Relaxed point defects in La3Ni4Si4 (Immm)

Each is one defect in a periodic cell, named by the atoms that it adds and removes. Nearby atoms may have rearranged, and its site needn't be the most stable one. Unless it was free, the lattice is the bulk crystal's, which may come from another functional.

One interstitial He atom (HeLa6Ni8Si8), relaxed in r2SCAN with the lattice free:
23
Lattice="4.1089 4.2315 0.0002 2.0582 -2.12 -11.7744 -0.001 -0.0002 -23.5489" pbc="T T T"
Si 4.094 -0.004 -34.103
He 6.149 2.111 -32.997
Ni 6.149 2.111 -29.514
Ni 4.093 -0.004 -29.398
Si 4.114 2.119 -28.309
La 2.042 -0.003 -27.104
Ni 4.09 2.109 -25.929
Si 6.149 2.111 -24.802
La 4.094 -0.004 -23.555
Si 6.148 2.111 -22.327
Ni 4.092 1.925 -21.184
La 2.103 -0.002 -19.992
Si 4.095 2.123 -18.8
Ni 4.095 -0.005 -17.672
Ni 6.148 2.112 -17.621
Si 2.016 -0.007 -16.535
La 4.088 2.114 -15.33
Ni 2.04 0.003 -14.154
Si 4.095 -0.004 -13.025
La 6.15 2.111 -11.848
Ni 2.038 0.186 -9.41
La 4.028 2.114 -8.217
Si 2.035 -0.011 -7.025
